Relaxed structures: R-3m NaTlO2(10-14) on P63/mmc WSe2(0001)

3 cells of NaTlO2(10-14) on 7 of WSe2(0001), with [1-210] along [11-20]; the film is strained by +3.5% and −4.9% in the plane and +1.7% along its normal. The learned potential PET-MAD placed the film on the substrate, for up to three pairs of terminations. DFT then relaxed up to 6 Å on each side of the interface, with the rest of the substrate held and the rest of the film rigid, and the same atoms of each slab alone.

The interface (30 Na, 60 O, 56 Se, 30 Tl and 28 W atoms), relaxed in r2SCAN+rVV10:
204
Lattice="3.2993 0 0 -1.6497 20.001 0 0 0 61.44" pbc="T T F"
Se 1.656 0.946 6.716
Se 0.006 3.803 6.716
Se 1.656 6.66 6.716
Se 0.006 9.518 6.716
Se 1.656 12.375 6.716
Se 0.006 15.232 6.716
Se 1.656 18.089 6.716
W 0.004 1.898 8.38
W 1.653 4.755 8.38
W 0.004 7.613 8.38
W 1.653 10.47 8.38
W 0.004 13.327 8.38
W 1.653 16.185 8.38
W 0.004 19.042 8.38
Se 1.653 0.945 10.04
Se 0.004 3.803 10.04
Se 1.653 6.66 10.04
Se 0.004 9.517 10.04
Se 1.653 12.374 10.04
Se 0.004 15.232 10.04
Se 1.653 18.089 10.04
Se 0 1.905 13.356
Se 1.65 4.762 13.356
Se 0 7.619 13.356
Se 1.65 10.477 13.356
Se 0 13.334 13.356
Se 1.65 16.191 13.356
Se 0 19.049 13.356
W 1.65 0.952 15.023
W 0 3.81 15.023
W 1.65 6.667 15.023
W 0 9.524 15.023
W 1.65 12.382 15.023
W 0 15.239 15.023
W 1.65 18.096 15.023
Se 0 1.905 16.689
Se 1.65 4.762 16.689
Se 0 7.619 16.689
Se 1.65 10.477 16.689
Se 0 13.334 16.689
Se 1.65 16.191 16.689
Se 0 19.049 16.689
Se 1.65 0.952 19.898
Se 0 3.81 19.898
Se 1.65 6.667 19.898
Se 0 9.524 19.898
Se 1.65 12.382 19.898
Se 0 15.239 19.898
Se 1.65 18.096 19.898
W 0 1.905 21.564
W 1.65 4.762 21.564
W 0 7.619 21.564
W 1.65 10.477 21.564
W 0 13.334 21.564
W 1.65 16.191 21.564
W 0 19.049 21.564
Se 1.65 0.952 23.23
Se 0 3.81 23.23
Se 1.65 6.667 23.23
Se 0 9.524 23.23
Se 1.65 12.382 23.23
Se 0 15.239 23.23
Se 1.65 18.096 23.23
Se -0.016 1.887 26.488
Se 1.632 4.752 26.483
Se -0.01 7.616 26.499
Se 1.637 10.468 26.531
Se -0.01 13.315 26.547
Se 1.637 16.171 26.542
Se -0.015 19.024 26.513
W -0.018 3.797 28.148
W 1.634 0.941 28.16
W 1.64 6.65 28.157
W -0.012 9.501 28.189
W 1.639 12.362 28.21
W -0.011 15.22 28.209
W 1.635 18.094 28.191
Se -0.016 1.898 29.819
Se 1.63 4.743 29.819
Se -0.007 7.581 29.837
Se 1.637 10.445 29.86
Se -0.01 13.316 29.879
Se 1.638 16.192 29.855
Se -0.015 19.058 29.852
O 1.716 1.448 32.996
Na 0.539 6.344 33.034
O 2.236 8.119 32.991
Na 1.099 13.009 33.04
O -0.482 14.774 33.016
Na 1.634 19.668 33.033
Tl 0.249 2.922 33.085
O 2.16 4.522 33.095
Tl 0.776 9.596 33.073
O -0.6 11.196 33.08
Tl 1.33 16.246 33.103
O -0.082 17.841 33.093
O 0.291 3.113 35.423
O 0.829 9.781 35.416
O 1.379 16.446 35.435
Na 1.771 1.336 35.474
Tl 2.06 4.671 35.462
O 0.535 6.239 35.495
Na 2.316 8.007 35.472
Tl -0.694 11.339 35.459
O 1.086 12.903 35.497
Na -0.431 14.669 35.48
Tl -0.148 18.005 35.461
O 1.629 19.572 35.495
O 2.07 4.807 37.809
O -0.68 11.474 37.809
O -0.13 18.141 37.809
O 1.754 1.266 37.912
Na 0.262 3.037 37.861
Tl 0.537 6.369 37.859
O 2.304 7.933 37.912
Na 0.812 9.704 37.861
Tl 1.087 13.036 37.859
O -0.445 14.6 37.912
Na 1.362 16.371 37.861
Tl 1.637 19.703 37.859
O 0.56 6.501 40.213
O 1.11 13.168 40.213
O 1.66 19.835 40.213
Tl 1.777 1.396 40.263
O 0.244 2.96 40.316
Na 2.052 4.731 40.265
Tl 2.327 8.063 40.263
O 0.794 9.627 40.316
Na -0.698 11.398 40.265
Tl -0.423 14.73 40.263
O 1.344 16.294 40.316
Na -0.148 18.065 40.265
O 1.799 1.528 42.617
O 2.349 8.195 42.617
O -0.4 14.862 42.617
Tl 0.267 3.09 42.667
O 2.034 4.654 42.72
Na 0.542 6.425 42.67
Tl 0.817 9.757 42.667
O -0.716 11.321 42.72
Na 1.092 13.092 42.67
Tl 1.367 16.424 42.667
O -0.166 17.988 42.72
Na 1.641 19.759 42.67
O 0.289 3.223 45.022
O 0.839 9.89 45.022
O 1.389 16.557 45.022
Na 1.781 1.452 45.074
Tl 2.056 4.785 45.071
O 0.524 6.348 45.124
Na 2.331 8.119 45.074
Tl -0.693 11.451 45.071
O 1.074 13.015 45.124
Na -0.418 14.786 45.074
Tl -0.143 18.119 45.071
O 1.624 19.683 45.124
O 2.079 4.917 47.426
O -0.671 11.584 47.426
O -0.121 18.251 47.426
O 1.763 1.376 47.528
Na 0.271 3.147 47.478
Tl 0.547 6.479 47.475
O 2.313 8.043 47.528
Na 0.821 9.814 47.478
Tl 1.096 13.146 47.475
O -0.436 14.71 47.528
Na 1.371 16.481 47.478
Tl 1.646 19.813 47.475
O 0.569 6.611 49.83
O 1.119 13.278 49.83
O -1.631 19.945 49.83
Tl 1.786 1.506 49.879
O 0.253 3.07 49.932
Na 2.061 4.841 49.882
Tl 2.336 8.173 49.879
O 0.803 9.737 49.932
Na -0.689 11.508 49.882
Tl -0.413 14.84 49.879
O 1.353 16.404 49.932
Na -0.139 18.175 49.882
O 1.791 1.638 52.238
O 2.341 8.305 52.238
O -0.408 14.972 52.238
Tl 0.27 3.209 52.281
O 2.037 4.768 52.304
Na 0.548 6.536 52.265
Tl 0.82 9.876 52.281
O -0.713 11.435 52.304
Na 1.098 13.203 52.265
Tl 1.37 16.543 52.281
O -0.163 18.102 52.304
Na 1.648 19.87 52.265
O 0.18 3.363 54.65
O 0.73 10.03 54.65
O 1.28 16.697 54.65
Na 1.783 1.537 54.713
Tl 2.089 4.96 54.664
O 0.62 6.434 54.727
Na 2.333 8.204 54.713
Tl -0.66 11.627 54.664
O 1.17 13.101 54.727
Na -0.416 14.871 54.713
Tl -0.111 18.294 54.664
O -1.58 19.768 54.727

The strained slab of R-3m NaTlO2(10-14) alone (30 Na, 60 O and 30 Tl atoms), relaxed in r2SCAN+rVV10:
120
Lattice="3.2993 0 0 -1.6497 20.001 0 0 0 35.84" pbc="T T F"
O 1.704 1.452 7.058
Tl 0.239 2.924 7.132
O 2.15 4.519 7.138
Na 0.543 6.345 7.075
O 2.254 8.119 7.059
Tl 0.789 9.591 7.133
O -0.599 11.186 7.138
Na 1.092 13.012 7.075
O -0.496 14.786 7.058
Tl 1.339 16.258 7.132
O -0.049 17.853 7.138
Na 1.64 19.679 7.075
Na 1.775 1.344 9.527
O 0.283 3.117 9.479
Tl 2.057 4.673 9.51
O 0.536 6.241 9.547
Na 2.321 8.009 9.526
O 0.834 9.785 9.479
Tl -0.693 11.34 9.51
O 1.086 12.907 9.547
Na -0.427 14.677 9.527
O 1.383 16.452 9.478
Tl -0.143 18.007 9.51
O 1.636 19.574 9.547
Na 0.264 3.04 11.913
O 2.071 4.81 11.861
Tl 0.539 6.372 11.911
Na 0.814 9.707 11.913
O -0.678 11.477 11.861
Tl 1.089 13.039 11.911
Na 1.364 16.374 11.913
O -0.128 18.144 11.861
Tl 1.639 19.706 11.911
O 1.756 1.269 11.964
O 2.306 7.936 11.964
O -0.444 14.603 11.964
Tl 1.779 1.399 14.315
Na 2.053 4.734 14.317
O 0.561 6.504 14.265
Tl 2.328 8.066 14.315
Na -0.696 11.401 14.317
O 1.111 13.171 14.265
Tl -0.421 14.733 14.315
Na -0.146 18.068 14.317
O 1.661 19.838 14.265
O 0.246 2.963 14.368
O 0.796 9.63 14.368
O 1.346 16.297 14.368
O 1.801 1.532 16.669
Tl 0.269 3.093 16.719
Na 0.543 6.428 16.721
O 2.351 8.199 16.669
Tl 0.819 9.76 16.719
Na 1.093 13.095 16.721
O -0.399 14.866 16.669
Tl 1.368 16.427 16.719
Na 1.643 19.762 16.721
O 2.035 4.657 16.772
O -0.714 11.324 16.772
O -0.164 17.991 16.772
Na 1.783 1.456 19.125
O 0.291 3.226 19.073
Tl 2.058 4.788 19.123
Na 2.333 8.123 19.125
O 0.841 9.893 19.073
Tl -0.691 11.455 19.123
Na -0.417 14.79 19.125
O 1.391 16.56 19.073
Tl -0.141 18.122 19.123
O 0.525 6.352 19.176
O 1.075 13.019 19.176
O 1.625 19.686 19.176
Na 0.273 3.15 21.529
O 2.08 4.92 21.477
Tl 0.548 6.482 21.527
Na 0.823 9.817 21.529
O -0.669 11.587 21.477
Tl 1.098 13.149 21.527
Na 1.373 16.484 21.529
O -0.119 18.254 21.477
Tl 1.648 19.816 21.527
O 1.765 1.379 21.58
O 2.315 8.046 21.58
O -0.435 14.713 21.58
Tl 1.788 1.509 23.931
Na 2.062 4.844 23.934
O 0.57 6.614 23.882
Tl 2.337 8.176 23.931
Na -0.687 11.511 23.934
O 1.12 13.281 23.882
Tl -0.412 14.843 23.931
Na -0.137 18.178 23.934
O -1.629 19.948 23.882
O 0.255 3.073 23.984
O 0.805 9.74 23.984
O 1.355 16.407 23.984
O 1.793 1.641 26.29
Tl 0.272 3.212 26.333
Na 0.549 6.54 26.317
O 2.343 8.308 26.29
Tl 0.822 9.879 26.333
Na 1.099 13.207 26.317
O -0.407 14.975 26.29
Tl 1.372 16.547 26.333
Na 1.649 19.873 26.317
O 2.038 4.771 26.356
O -0.711 11.438 26.356
O -0.161 18.105 26.356
O 0.182 3.366 28.702
Tl 2.091 4.963 28.716
O 0.732 10.033 28.702
Tl -0.659 11.63 28.716
O 1.282 16.7 28.702
Tl -0.109 18.297 28.716
Na 1.785 1.54 28.765
O 0.622 6.437 28.779
Na 2.335 8.207 28.765
O 1.171 13.104 28.779
Na -0.415 14.874 28.765
O -1.578 19.771 28.779
